Relaxed surfaces of SrLa2Al3O9 (P4/mmm)

Miller indices refer to the conventional cell with roughly a = 3.8 Å, c = 11.4 Å. A slab's termination, or an adsorbate's site, needn't be the most stable one. Unless it was free, the lattice is the bulk crystal's, which may come from another functional.

A (101) slab (18 Al, 12 La, 54 O and 6 Sr atoms, net moment 1.7 μB), relaxed in r2SCAN:
90
Lattice="7.5905 0 0 0 11.9792 0 0 0 26.4393" pbc="T T F"
O 0.8 0.906 7.336
O 1.912 5.874 7.943
O 3.876 1.016 8.029
O 7.255 0.852 8.258
Al 2.185 1.395 8.427
Al 5.512 1.417 8.541
La 0.119 7.215 8.634
La 3.702 7.229 8.631
O 1.913 8.838 8.941
O 5.687 8.939 8.908
O 1.948 3.001 9.055
O 5.67 3.05 9.093
Al 1.916 4.785 9.487
O 3.843 4.92 9.631
O 7.562 4.874 9.615
Sr 0.019 10.722 9.651
Sr 3.802 10.716 9.68
Al 5.7 4.729 9.773
O 1.938 0.544 9.987
O 5.713 6.568 9.964
O 5.618 0.577 10.099
O 1.896 6.579 10.344
La 0.066 2.396 10.736
O 0.003 8.303 10.782
O 3.807 8.288 10.804
Al 5.707 8.404 10.784
La 3.772 2.461 10.902
Al 1.898 8.422 10.877
O 1.903 4.192 11.384
O 1.906 10.173 11.4
O 5.697 10.161 11.366
O 5.692 4.262 11.498
O 0.01 0.086 11.892
Al 5.693 11.941 11.922
O 3.787 0.068 11.969
Al 1.902 11.934 11.955
La 0.035 6.003 12.082
La 3.77 6.03 12.066
O 1.894 1.809 12.446
O 5.697 1.802 12.537
O 5.72 7.613 12.537
O 1.883 7.725 12.642
O 0.003 3.57 13.194
Al 1.873 3.572 13.162
O 3.799 3.57 13.193
Al 5.724 3.568 13.224
Sr 0.004 9.56 13.193
Sr 3.798 9.56 13.193
O 5.715 11.394 13.745
O 1.9 5.339 13.849
O 1.878 11.507 13.849
O 5.703 5.332 13.941
La 3.826 1.11 14.32
La 7.563 1.137 14.304
O 3.811 7.073 14.417
Al 5.695 7.185 14.431
O 7.588 7.055 14.494
Al 1.904 7.179 14.464
O 1.906 2.879 14.888
O 5.694 2.948 15.003
O 5.692 8.947 14.986
O 1.9 8.959 15.021
La 3.825 4.68 15.484
Al 5.7 10.697 15.509
Al 1.891 10.716 15.602
O 0.004 10.817 15.605
O 3.79 10.831 15.582
La 7.531 4.745 15.651
O 5.701 0.561 16.043
O 1.98 6.563 16.288
O 1.885 0.572 16.422
O 5.66 6.596 16.4
Al 1.898 2.412 16.613
Sr 3.795 8.404 16.707
Sr 7.578 8.398 16.736
O 3.754 2.22 16.756
O 0.036 2.266 16.771
Al 5.681 2.356 16.899
O 1.928 4.09 17.293
O 5.65 4.139 17.332
O 5.684 10.282 17.445
O 1.911 10.182 17.48
Al 2.085 5.723 17.846
La 3.895 11.89 17.755
La 7.478 11.905 17.752
Al 5.412 5.745 17.96
O 0.344 6.289 18.128
O 5.686 1.266 18.442
O 3.721 6.124 18.357
O 6.798 6.234 19.05

A (101) slab (9 Al, 6 La, 27 O and 3 Sr atoms, net moment 3 μB), relaxed in r2SCAN with the first 20 atoms held:
45
Lattice="3.7953 0 0 0 11.9792 0 0 0 25.8416" pbc="T T F"
O 1.898 2.998 10.822
O 1.898 8.924 10.801
O 0 4.787 11.42
Al 1.898 4.787 11.42
Sr 0 10.777 11.42
O 1.898 0.651 12.039
O 1.898 6.576 12.017
La 0 2.367 12.612
O 0 8.323 12.601
Al 1.898 8.404 12.628
O 1.898 4.186 13.22
O 1.898 10.176 13.22
O 0 0.049 13.839
La 0 6.005 13.827
Al 1.898 11.948 13.812
O 1.898 1.795 14.422
O 1.898 7.721 14.401
O 0 3.585 15.02
Al 1.898 3.585 15.02
Sr 0 9.574 15.02
O 0 5.708 7.646
Al 1.898 6.146 7.985
Sr 0 0.106 8.081
O 1.898 1.966 8.368
O 1.898 7.787 8.481
O 0 9.67 8.851
La 0 3.512 9.134
Al 1.898 9.532 9.112
O 1.898 11.393 9.426
O 1.898 5.267 9.524
O 0 1.241 10.215
Al 1.898 1.178 10.246
La 0 7.283 10.321
O 1.898 5.376 15.567
O 1.898 11.402 15.681
O 0 7.036 16.13
La 0 1.249 16.22
Al 1.898 7.24 16.239
O 1.898 3.075 16.849
O 1.898 8.938 16.842
La 0 4.836 17.254
Al 1.898 10.605 17.341
O 0 10.575 17.598
O 1.898 0.415 17.696
O 1.898 6.141 17.833

A (001) slab (3 Al, 2 La, 9 O and 1 Sr atoms, net moment 1 μB), relaxed in r2SCAN with the first 5 atoms held:
15
Lattice="3.7953 0 0 0 3.7953 0 0 0 25.1338" pbc="T T F"
La 0 0 11.584
O 1.898 1.898 11.615
O 1.898 0 13.501
O 0 1.898 13.501
Al 1.898 1.898 13.501
O 1.898 1.898 7.788
Sr 0 0 7.948
Al 1.898 1.898 9.673
O 1.898 0 9.77
O 0 1.898 9.77
La 0 0 15.42
O 1.898 1.898 15.38
Al 1.898 1.898 17.213
O 1.898 0 17.275
O 0 1.898 17.275

A (100) slab (9 Al, 6 La, 27 O and 3 Sr atoms, net moment 2.8 μB), relaxed in r2SCAN with the first 15 atoms held:
45
Lattice="3.7953 0 0 0 11.3621 0 0 0 25.1282" pbc="T T F"
Sr 0 0 11.615
O 1.898 1.954 11.615
La 0 3.764 11.615
O 1.898 5.681 11.615
La 0 7.598 11.615
O 1.898 9.408 11.615
O 1.898 0 13.513
Al 1.898 1.868 13.513
O 0 1.954 13.513
O 1.898 3.795 13.513
O 0 5.681 13.513
Al 1.898 5.681 13.513
O 1.898 7.568 13.513
O 0 9.408 13.513
Al 1.898 9.494 13.513
O 1.898 2.092 7.705
O 1.898 5.681 7.723
O 1.898 9.27 7.705
Sr 0 0 7.961
La 0 3.741 7.982
La 0 7.621 7.982
O 1.898 0 9.611
Al 1.898 1.867 9.71
O 0 1.974 9.671
O 1.898 3.812 9.713
O 0 5.681 9.673
Al 1.898 5.681 9.702
O 1.898 7.55 9.713
O 0 9.388 9.671
Al 1.898 9.495 9.71
Sr 0 0 15.368
O 1.898 1.948 15.42
La 0 3.758 15.41
O 1.898 5.681 15.405
La 0 7.604 15.41
O 1.898 9.415 15.42
Al 1.898 1.896 17.239
Al 1.898 5.681 17.236
Al 1.898 9.466 17.239
O 1.898 3.789 17.332
O 0 5.681 17.323
O 1.898 7.573 17.332
O 1.898 0 17.442
O 0 1.884 17.382
O 0 9.478 17.382

A (110) slab (12 Al, 8 La, 36 O and 4 Sr atoms, net moment 4 μB), relaxed in r2SCAN:
60
Lattice="5.3673 0 0 0 11.3621 0 0 0 26.3747" pbc="T T F"
O 4.127 2.096 7.938
O 1.276 9.268 7.948
O 3.705 5.692 8.193
O 0.109 3.794 9.041
O 5.367 -0.001 9.081
La 2.674 7.54 9.146
O 0.072 7.569 9.082
La 2.759 3.797 9.17
Al 5.194 5.68 9.235
Sr 2.694 11.361 9.235
Al 5.284 1.828 9.302
Al 0.112 9.534 9.315
O 1.467 5.666 10.189
O 3.882 9.39 10.177
O 1.455 1.917 10.269
O 4.1 1.991 10.626
O 4.192 5.659 10.741
O 1.229 9.452 10.694
Al 2.693 1.852 11.842
O 2.647 3.814 11.815
O 2.675 7.552 11.777
Al 2.684 9.502 11.848
O 2.721 11.358 11.814
Sr 0.014 0.015 11.932
La 0.019 3.733 11.905
Al 2.682 5.685 11.857
La 0.018 7.62 11.885
O 1.173 5.698 12.992
O 4.161 9.377 13.013
O 1.276 1.968 13.08
O 3.96 1.968 13.295
O 3.856 5.698 13.383
O 1.477 9.377 13.362
Sr 2.698 0.015 14.443
Al 0.009 1.852 14.533
La 2.703 3.733 14.469
Al 5.366 5.685 14.518
La 2.702 7.62 14.489
Al 0 9.502 14.526
O 5.33 3.814 14.56
O 5.359 7.552 14.598
O 0.037 11.358 14.561
O 1.508 5.659 15.634
O 1.416 1.991 15.749
O 3.912 9.452 15.681
O 4.138 1.917 16.105
O 4.151 5.666 16.186
O 1.198 9.39 16.198
Al 2.6 1.828 17.072
Al 2.511 5.68 17.139
Al 2.795 9.534 17.06
Sr 0.011 11.361 17.14
La 0.075 3.797 17.204
La 5.357 7.54 17.229
O 2.683 -0.001 17.293
O 2.792 3.794 17.334
O 2.755 7.569 17.292
O 1.022 5.692 18.181
O 1.443 2.096 18.436
O 3.96 9.268 18.427

A (201) slab (36 Al, 24 La, 108 O and 12 Sr atoms, net moment 6.9 μB), relaxed in r2SCAN:
180
Lattice="7.5905 0 0 0 23.039 0 0 0 26.8703" pbc="T T F"
O 3.003 13.071 7.114
O 7.512 13.358 7.769
Sr 7.577 0.245 7.925
O 4.139 13.046 8.031
O 1.77 2.188 8.113
O 5.792 2.193 8.117
Al 1.624 13.727 8.123
Al 5.849 13.753 8.201
O 5.593 15.456 8.431
O 1.928 15.419 8.485
O 3.767 17.289 8.521
La 3.784 3.53 8.571
La 7.576 3.776 8.66
O 5.824 5.648 8.722
O 1.739 5.658 8.725
Al 1.835 17.206 8.881
Al 5.713 17.219 8.879
O 7.57 17.189 8.981
O 1.936 19.036 9.043
O 5.624 19.041 9.059
O 7.577 20.9 9.123
La 3.782 7.493 9.268
La 7.577 7.452 9.27
O 1.927 9.132 9.284
O 5.638 9.135 9.277
O 3.78 20.87 9.306
Al 1.893 20.84 9.461
Al 5.669 20.844 9.464
O 1.837 22.674 9.488
O 5.726 22.676 9.481
Sr 3.765 11.14 9.729
Sr 7.579 11.163 9.763
O 1.825 13.078 9.785
Al 1.902 1.499 9.936
Al 5.662 1.496 9.937
O 5.794 13.145 9.879
O 3.781 1.649 9.992
O 7.577 1.567 9.993
La 3.767 14.944 10.33
O 1.87 3.439 10.376
O 5.693 3.439 10.389
La 7.579 15.032 10.416
O 3.782 5.287 10.455
Al 1.906 5.291 10.66
Al 5.657 5.294 10.661
O 2.071 16.891 10.666
O 5.484 16.868 10.659
O 7.576 5.289 10.777
O 1.902 7.129 10.999
O 5.662 7.132 10.986
La 3.78 18.752 11
La 7.574 18.762 10.962
O 7.578 8.944 11.201
O 1.823 20.504 11.241
O 5.738 20.517 11.244
O 3.783 8.933 11.28
Al 1.881 9.047 11.266
Al 5.683 9.05 11.261
O 1.887 10.891 11.475
O 5.676 10.895 11.466
Sr 3.781 22.451 11.543
Sr 7.577 22.436 11.608
O 3.779 12.867 11.714
O 1.874 1.239 11.829
O 5.689 1.228 11.826
Al 1.884 12.714 11.823
Al 5.686 12.723 11.821
O 7.588 12.821 11.85
O 1.871 14.652 12.073
O 5.693 14.655 12.117
La 7.578 3.023 12.187
La 3.781 3.051 12.201
O 7.576 16.567 12.313
O 2.058 4.99 12.525
O 5.503 5.015 12.534
Al 1.895 16.528 12.521
Al 5.664 16.524 12.521
O 3.779 16.466 12.65
O 5.667 18.382 12.841
La 3.781 6.909 12.879
La 7.579 6.898 12.88
O 1.894 18.38 12.859
O 3.781 20.192 13.087
O 1.83 8.666 13.158
O 5.739 8.657 13.154
O 7.576 20.173 13.159
Al 1.874 20.282 13.156
Al 5.687 20.283 13.154
Sr 3.784 10.579 13.432
Sr 7.579 10.584 13.438
O 1.883 22.102 13.43
O 5.679 22.101 13.44
Al 1.892 0.881 13.716
Al 5.67 0.881 13.714
O 3.781 0.99 13.711
O 1.944 12.507 13.716
O 5.625 12.498 13.712
O 7.576 0.971 13.783
O 1.872 2.781 14.029
O 5.689 2.783 14.011
La 3.783 14.265 13.99
La 7.576 14.254 13.991
O 7.574 4.697 14.22
Al 1.869 4.639 14.349
Al 5.691 4.636 14.35
O 1.708 16.148 14.337
O 5.854 16.173 14.345
O 3.781 4.597 14.557
La 3.783 18.14 14.683
La 7.576 18.112 14.669
O 1.898 6.508 14.754
O 5.666 6.511 14.798
O 3.793 8.342 15.021
Al 1.891 8.44 15.049
Al 5.679 8.449 15.047
O 1.894 19.935 15.044
O 5.669 19.924 15.041
O 7.575 8.296 15.156
Sr 3.782 21.767 15.262
Sr 7.576 21.751 15.328
O 1.881 10.268 15.404
O 5.682 10.272 15.395
O 1.943 0.646 15.627
O 5.619 0.659 15.629
Al 1.888 12.113 15.609
Al 5.677 12.116 15.604
O 7.578 12.231 15.59
O 3.782 12.22 15.669
La 3.779 2.401 15.908
La 7.575 2.411 15.871
O 1.867 14.031 15.884
O 5.697 14.035 15.871
O 3.781 15.874 16.093
O 1.688 4.295 16.211
O 5.866 4.273 16.204
Al 1.862 15.87 16.209
Al 5.701 15.872 16.211
O 7.577 15.876 16.415
La 3.784 6.132 16.455
La 7.563 6.219 16.541
O 1.898 17.724 16.481
O 5.665 17.724 16.495
O 7.577 19.514 16.878
O 3.782 19.596 16.877
Al 1.866 19.667 16.933
Al 5.697 19.664 16.934
O 1.999 8.018 16.991
O 5.621 8.085 17.086
Sr 3.784 10 17.107
Sr 7.56 10.024 17.142
Al 1.874 0.32 17.406
Al 5.688 0.324 17.409
O 1.931 21.526 17.389
O 5.633 21.529 17.382
O 7.575 0.293 17.564
O 1.842 12.028 17.593
O 5.723 12.031 17.586
La 3.782 13.711 17.6
La 7.577 13.67 17.602
O 3.781 0.264 17.748
O 1.828 2.123 17.812
O 5.731 2.127 17.827
O 3.775 3.975 17.889
Al 1.918 3.944 17.991
Al 5.631 3.957 17.989
O 2.028 15.515 18.148
O 5.534 15.505 18.145
La 3.78 17.387 18.211
O 7.562 3.874 18.349
La 7.579 17.634 18.299
O 1.798 5.708 18.439
O 5.723 5.745 18.385
Al 2.053 7.411 18.669
Al 5.419 7.436 18.747
O 0.344 8.117 18.839
O 1.997 18.971 18.753
O 5.565 18.975 18.757
Sr 3.782 20.918 18.945
O 3.717 7.806 19.101
O 6.798 8.092 19.757
